Relaxed structures: P6/mmm LaZn5(0001) on P63/mmc Cd(0001)

4 cells of LaZn5(0001) on 13 of Cd(0001), with [2-1-10] along [7-5-20]; the film is strained by −0.7% and −0.7% in the plane and +0.6% along its normal. The learned potential PET-MAD placed the film on the substrate, for up to three pairs of terminations. DFT then relaxed up to 6 Å on each side of the interface, with the rest of the substrate held and the rest of the film rigid, and the same atoms of each slab alone.

The interface (65 Cd, 12 La and 60 Zn atoms), relaxed in r2SCAN+rVV10:
137
Lattice="-2.9809 10.3261 0 -7.4523 -7.7446 0 0 0 38.4" pbc="T T F"
Cd -7.457 -4.303 7.316
Cd -4.476 -4.303 7.316
Cd -8.947 -1.722 7.316
Cd -5.966 -1.722 7.316
Cd -2.986 -1.722 7.316
Cd -7.457 0.86 7.316
Cd -4.476 0.86 7.316
Cd -1.495 0.86 7.316
Cd -8.947 3.441 7.316
Cd -5.966 3.441 7.316
Cd -2.986 3.441 7.316
Cd -4.476 6.023 7.316
Cd -2.986 8.605 7.316
Cd -7.455 -6.022 10.129
Cd -5.965 -3.441 10.129
Cd -7.455 -0.859 10.129
Cd -4.474 -0.859 10.129
Cd -1.493 -0.859 10.129
Cd -8.946 1.722 10.129
Cd -5.965 1.722 10.129
Cd -2.984 1.722 10.129
Cd -7.455 4.304 10.129
Cd -4.474 4.304 10.129
Cd -1.493 4.304 10.129
Cd -5.965 6.885 10.129
Cd -2.984 6.885 10.129
Cd -7.452 -4.303 12.851
Cd -4.471 -4.303 12.851
Cd -8.943 -1.721 12.851
Cd -5.962 -1.721 12.851
Cd -2.981 -1.721 12.851
Cd -7.452 0.861 12.851
Cd -4.471 0.861 12.851
Cd -1.49 0.861 12.851
Cd -8.943 3.442 12.851
Cd -5.962 3.442 12.851
Cd -2.981 3.442 12.851
Cd -4.471 6.024 12.851
Cd -2.981 8.605 12.851
Cd -7.468 -5.982 15.327
Cd -6.032 -3.43 15.423
Cd -7.521 -0.868 15.431
Cd -2.963 1.822 15.362
Cd -2.975 6.851 15.442
Cd -4.521 -0.863 15.474
Cd -8.968 1.747 15.503
Cd -4.481 4.31 15.489
Cd -6.015 6.852 15.545
Cd -1.489 -0.922 15.586
Cd -6.03 1.754 15.563
Cd -7.529 4.415 16.058
Cd -1.671 4.357 16.495
Cd -1.447 1.049 17.826
Cd -4.244 0.939 17.857
Cd -6.942 -4.682 18.006
Cd -6.38 -1.835 17.983
Cd -3.351 -1.908 18.085
Cd -9.029 -0.288 18.078
Cd -4.323 6.192 18.074
Cd -8.651 2.745 18.234
Cd -5.61 3.471 18.176
Cd -2.247 4.224 19.373
Cd -7.456 5.61 19.47
Cd -3.785 9.256 19.511
Cd -6.349 0.554 19.591
Zn -4.186 2.347 20.541
Zn -5.305 -2.136 20.638
Zn -7.927 -1.538 20.612
Zn -3.456 -0.221 20.562
Zn -1.606 1.714 20.623
Zn -4.913 4.892 20.589
Zn -3.04 6.795 20.602
Zn -6.494 -6.611 20.702
Zn -7.167 -4.058 20.692
Zn -8.754 1.122 20.711
Zn -6.891 3.054 20.722
Zn -5.697 7.49 20.655
Zn -3.11 1.281 22.731
Zn -5.304 3.443 22.747
Zn -4.561 6.424 22.738
Zn -7.577 -5.597 22.791
Zn -6.796 -2.566 22.777
Zn -3.848 -1.701 22.753
Zn -9.061 -0.445 22.763
Zn -8.334 2.591 22.823
La -2.327 4.292 22.796
La -4.579 -4.728 22.858
La -0.869 -0.864 22.856
La -6.088 0.444 22.881
Zn -6.449 -6.666 24.889
Zn -7.203 -4.081 24.885
Zn -2.717 -2.796 24.867
Zn -5.323 -2.146 24.882
Zn -7.948 -1.513 24.874
Zn -3.464 -0.216 24.877
Zn -8.688 1.067 24.891
Zn -1.616 1.722 24.876
Zn -4.208 2.373 24.863
Zn -6.812 3.018 24.887
Zn -4.95 4.949 24.874
Zn -3.099 6.877 24.874
Zn -7.563 -5.596 26.986
La -4.584 -4.733 26.977
Zn -6.823 -2.584 26.985
Zn -3.837 -1.723 26.986
La -0.858 -0.861 26.977
Zn -9.053 -0.433 26.986
La -6.074 0.43 26.977
Zn -3.097 1.288 26.985
Zn -8.313 2.579 26.985
Zn -5.327 3.44 26.986
La -2.348 4.302 26.977
Zn -4.587 6.451 26.985
Zn -6.451 -6.67 29.095
Zn -7.201 -4.086 29.097
Zn -2.725 -2.797 29.095
Zn -5.328 -2.154 29.093
Zn -7.941 -1.507 29.095
Zn -3.474 -0.213 29.097
Zn -8.691 1.077 29.097
Zn -1.602 1.719 29.093
Zn -4.215 2.366 29.095
Zn -6.819 3.009 29.093
Zn -4.965 4.95 29.097
Zn -3.093 6.882 29.093
Zn -7.563 -5.593 31.199
La -4.582 -4.731 31.194
Zn -6.815 -2.576 31.193
Zn -3.837 -1.721 31.199
La -0.856 -0.859 31.194
Zn -9.054 -0.43 31.199
La -6.072 0.432 31.194
Zn -3.089 1.296 31.193
Zn -8.306 2.587 31.193
Zn -5.328 3.442 31.199
La -2.346 4.304 31.194
Zn -4.579 6.459 31.193

The strained slab of P6/mmm LaZn5(0001) alone (12 La and 60 Zn atoms), relaxed in r2SCAN+rVV10:
72
Lattice="-2.9809 10.3261 0 -7.4523 -7.7446 0 0 0 24" pbc="T T F"
Zn -7.202 -4.081 6.643
Zn -3.483 -0.207 6.645
Zn -8.7 1.083 6.644
Zn -4.967 4.954 6.646
Zn -6.46 -6.664 6.688
Zn -2.733 -2.792 6.685
Zn -5.34 -2.152 6.686
Zn -7.95 -1.5 6.688
Zn -1.617 1.735 6.687
Zn -4.224 2.372 6.685
Zn -6.83 3.011 6.686
Zn -3.108 6.898 6.686
La -4.592 -4.735 8.778
La -0.873 -0.846 8.777
La -6.087 0.429 8.778
La -2.36 4.315 8.777
Zn -7.58 -5.597 8.88
Zn -6.822 -2.567 8.881
Zn -3.854 -1.74 8.88
Zn -9.076 -0.434 8.88
Zn -3.105 1.323 8.881
Zn -8.316 2.599 8.881
Zn -5.341 3.421 8.88
Zn -4.59 6.485 8.881
Zn -3.477 -0.21 10.947
Zn -4.967 4.953 10.947
Zn -6.458 -6.663 10.972
Zn -7.203 -4.082 10.953
Zn -2.732 -2.791 10.975
Zn -5.34 -2.145 10.975
Zn -7.948 -1.5 10.97
Zn -8.694 1.081 10.952
Zn -1.614 1.727 10.973
Zn -4.222 2.372 10.976
Zn -6.831 3.019 10.974
Zn -3.105 6.89 10.975
Zn -7.573 -5.588 13.066
La -4.594 -4.726 13.057
Zn -6.833 -2.577 13.065
Zn -3.847 -1.716 13.066
La -0.868 -0.854 13.057
Zn -9.063 -0.425 13.066
La -6.084 0.437 13.057
Zn -3.107 1.295 13.065
Zn -8.323 2.586 13.065
Zn -5.337 3.447 13.066
La -2.358 4.309 13.057
Zn -4.597 6.458 13.065
Zn -6.461 -6.662 15.175
Zn -7.211 -4.078 15.177
Zn -2.735 -2.79 15.175
Zn -5.338 -2.147 15.173
Zn -7.951 -1.499 15.175
Zn -3.484 -0.206 15.177
Zn -8.701 1.085 15.177
Zn -1.612 1.726 15.173
Zn -4.225 2.373 15.175
Zn -6.829 3.017 15.173
Zn -4.975 4.957 15.177
Zn -3.103 6.889 15.173
Zn -7.573 -5.586 17.279
La -4.592 -4.724 17.274
Zn -6.825 -2.569 17.273
Zn -3.847 -1.714 17.279
La -0.866 -0.852 17.274
Zn -9.064 -0.423 17.279
La -6.082 0.439 17.274
Zn -3.099 1.303 17.273
Zn -8.316 2.594 17.273
Zn -5.338 3.449 17.279
La -2.356 4.311 17.274
Zn -4.589 6.466 17.273

The interface (65 Cd, 12 La and 60 Zn atoms), relaxed in r2SCAN+rVV10:
137
Lattice="-2.9809 10.3261 0 -7.4523 -7.7446 0 0 0 38.4" pbc="T T F"
Cd -7.457 -4.303 7.1
Cd -4.476 -4.303 7.1
Cd -8.947 -1.722 7.1
Cd -5.966 -1.722 7.1
Cd -2.986 -1.722 7.1
Cd -7.457 0.86 7.1
Cd -4.476 0.86 7.1
Cd -1.495 0.86 7.1
Cd -8.947 3.441 7.1
Cd -5.966 3.441 7.1
Cd -2.986 3.441 7.1
Cd -4.476 6.023 7.1
Cd -2.986 8.605 7.1
Cd -7.455 -6.022 9.913
Cd -5.965 -3.441 9.913
Cd -7.455 -0.859 9.913
Cd -4.474 -0.859 9.913
Cd -1.493 -0.859 9.913
Cd -8.946 1.722 9.913
Cd -5.965 1.722 9.913
Cd -2.984 1.722 9.913
Cd -7.455 4.304 9.913
Cd -4.474 4.304 9.913
Cd -1.493 4.304 9.913
Cd -5.965 6.885 9.913
Cd -2.984 6.885 9.913
Cd -7.452 -4.303 12.635
Cd -4.471 -4.303 12.635
Cd -8.943 -1.721 12.635
Cd -5.962 -1.721 12.635
Cd -2.981 -1.721 12.635
Cd -7.452 0.861 12.635
Cd -4.471 0.861 12.635
Cd -1.49 0.861 12.635
Cd -8.943 3.442 12.635
Cd -5.962 3.442 12.635
Cd -2.981 3.442 12.635
Cd -4.471 6.024 12.635
Cd -2.981 8.605 12.635
Cd -5.926 6.864 15.117
Cd -2.996 1.742 15.227
Cd -5.982 1.766 15.177
Cd -1.55 4.263 15.166
Cd -7.434 -5.997 15.313
Cd -6.054 -3.408 15.29
Cd -7.418 -0.799 15.278
Cd -7.452 4.262 15.345
Cd -3.029 6.902 15.28
Cd -4.464 -0.936 15.406
Cd -1.499 -0.905 15.385
Cd -8.955 1.717 15.53
Cd -4.481 4.301 15.719
Cd -8.925 -1.851 17.546
Cd -4.356 -4.111 17.555
Cd -4.501 0.956 17.671
Cd -1.463 0.901 17.754
Cd -8.914 3.575 18.11
Cd -7.39 0.794 18.168
Cd -7.448 -4.278 18.345
Cd -5.862 -1.695 18.35
Cd -2.798 8.51 18.307
Cd -2.824 -1.572 18.383
Cd -3.047 3.375 18.412
Cd -6.053 3.622 18.392
Cd -4.398 6.069 18.355
Zn -7.706 3.485 20.731
La -4.071 -3.798 20.787
Zn -8.445 0.846 20.758
Zn -4.618 4.482 20.759
La -1.651 5.586 20.772
Zn -4.089 7.607 20.751
Zn -3.253 -0.812 20.928
La -0.35 0.323 20.902
La -5.363 1.409 20.879
Zn -2.448 2.576 20.913
Zn -7.062 -4.44 20.981
Zn -6.123 -1.545 20.991
Zn -5.826 -5.611 22.915
Zn -7.344 -0.377 22.93
Zn -2.86 0.883 22.89
Zn -8.071 2.176 22.922
Zn -6.206 4.094 22.881
Zn -4.345 6.038 22.857
Zn -2.491 7.992 22.887
Zn -6.587 -2.998 23.008
Zn -2.079 -1.729 22.978
Zn -4.7 -1.073 23.024
Zn -1.015 2.826 23.023
Zn -3.638 3.484 22.972
La -3.964 -3.648 25.01
Zn -3.221 -0.612 25.048
La -0.245 0.227 25.028
Zn -8.445 0.666 25.025
La -5.471 1.536 25.021
Zn -2.498 2.374 25.045
Zn -7.703 3.674 25.022
Zn -4.723 4.549 25.031
La -1.75 5.404 25.004
Zn -3.971 7.535 25.031
Zn -6.946 -4.495 25.055
Zn -6.22 -1.487 25.054
Zn -5.838 -5.573 27.134
Zn -6.585 -2.993 27.136
Zn -2.112 -1.701 27.134
Zn -4.72 -1.058 27.136
Zn -7.329 -0.41 27.134
Zn -2.859 0.88 27.136
Zn -8.076 2.17 27.136
Zn -0.994 2.814 27.136
Zn -3.603 3.462 27.134
Zn -6.211 4.105 27.136
Zn -4.35 6.043 27.136
Zn -2.485 7.978 27.136
Zn -6.955 -4.499 29.198
Zn -6.214 -1.485 29.197
Zn -3.229 -0.626 29.198
Zn -8.445 0.664 29.198
Zn -2.488 2.388 29.197
Zn -7.705 3.678 29.197
Zn -4.719 4.537 29.198
Zn -3.979 7.551 29.197
La -3.975 -3.637 29.268
La -0.249 0.235 29.268
La -5.465 1.526 29.268
La -1.739 5.398 29.268
Zn -5.839 -5.572 31.385
Zn -6.586 -2.994 31.383
Zn -2.113 -1.7 31.385
Zn -4.725 -1.056 31.383
Zn -7.329 -0.409 31.385
Zn -2.86 0.879 31.383
Zn -8.077 2.169 31.383
Zn -0.999 2.816 31.383
Zn -3.603 3.463 31.385
Zn -6.215 4.107 31.383
Zn -4.35 6.042 31.383
Zn -2.489 7.979 31.383

The strained slab of P6/mmm LaZn5(0001) alone (12 La and 60 Zn atoms), relaxed in r2SCAN+rVV10:
72
Lattice="-2.9809 10.3261 0 -7.4523 -7.7446 0 0 0 24" pbc="T T F"
Zn -6.955 -4.504 6.681
La -3.972 -3.637 6.724
Zn -6.206 -1.48 6.681
Zn -3.229 -0.632 6.681
La -0.246 0.235 6.724
Zn -8.445 0.659 6.681
La -5.463 1.526 6.724
Zn -2.48 2.393 6.681
Zn -7.697 3.683 6.681
Zn -4.719 4.531 6.681
La -1.737 5.398 6.724
Zn -3.971 7.556 6.681
Zn -5.835 -5.573 8.825
Zn -6.58 -2.992 8.806
Zn -2.109 -1.701 8.825
Zn -4.717 -1.056 8.825
Zn -7.326 -0.41 8.825
Zn -2.854 0.881 8.806
Zn -8.071 2.171 8.806
Zn -0.991 2.817 8.825
Zn -3.6 3.462 8.825
Zn -6.208 4.107 8.825
Zn -4.345 6.044 8.806
Zn -2.482 7.98 8.825
Zn -6.95 -4.486 10.92
La -3.972 -3.638 10.919
Zn -6.211 -1.498 10.921
Zn -3.224 -0.614 10.92
La -0.246 0.235 10.919
Zn -8.441 0.677 10.92
La -5.463 1.526 10.919
Zn -2.485 2.374 10.921
Zn -7.701 3.665 10.921
Zn -4.715 4.55 10.92
La -1.737 5.398 10.919
Zn -3.975 7.537 10.921
Zn -5.835 -5.573 13.025
Zn -6.582 -2.992 13.027
Zn -2.109 -1.7 13.025
Zn -4.717 -1.058 13.027
Zn -7.325 -0.41 13.025
Zn -2.856 0.88 13.027
Zn -8.072 2.171 13.027
Zn -0.991 2.815 13.027
Zn -3.599 3.463 13.025
Zn -6.207 4.106 13.027
Zn -4.346 6.043 13.027
Zn -2.481 7.978 13.027
Zn -6.951 -4.498 15.089
Zn -6.211 -1.484 15.087
Zn -3.225 -0.626 15.089
Zn -8.442 0.665 15.089
Zn -2.485 2.388 15.087
Zn -7.701 3.679 15.087
Zn -4.715 4.537 15.089
Zn -3.975 7.551 15.087
La -3.971 -3.637 15.158
La -0.245 0.236 15.158
La -5.462 1.526 15.158
La -1.736 5.399 15.158
Zn -5.835 -5.572 17.276
Zn -6.583 -2.994 17.274
Zn -2.109 -1.699 17.276
Zn -4.721 -1.056 17.273
Zn -7.326 -0.409 17.276
Zn -2.857 0.879 17.274
Zn -8.073 2.17 17.274
Zn -0.995 2.817 17.273
Zn -3.6 3.464 17.276
Zn -6.212 4.107 17.273
Zn -4.347 6.042 17.274
Zn -2.486 7.98 17.273
